Relaxed crystal structures

Ba2SrWO6 (R3), relaxed in r2SCAN:
{"group": "R3", "cell": {"a": 6.088, "c": 15.714}, "sites": [["Ba", "3a", 0, 0, 0.363], ["Ba", "3a", 0, 0, 0.621], ["Sr", "3a", 0, 0, 0.8466], ["W", "3a", 0, 0, 0.137], ["O", "9b", 0.2428, -0.0187, 0.2149], ["O", "9b", 0.2947, 0.2225, 0.0726]]}

Ba2SrWO6 (P21), relaxed in r2SCAN:
{"group": "P2_1", "cell": {"a": 5.978, "b": 6.316, "c": 8.645, "beta": 90.02}, "sites": [["Sr", "2a", 0.7374, 0.05, -0.011], ["Ba", "2a", 0.7627, 0.9547, 0.5047], ["Ba", "2a", 0.7446, 0.5026, 0.7562], ["W", "2a", 0.2406, -0.0044, 0.7602], ["O", "2a", 0.8714, 0.4274, 0.0361], ["O", "2a", 0.6657, 0.5447, 0.4514], ["O", "2a", 0.3963, 0.2466, 0.8307], ["O", "2a", 0.0863, 0.7418, 0.687], ["O", "2a", 0.9722, 0.1578, 0.7241], ["O", "2a", 0.5053, 0.8328, 0.8042]]}
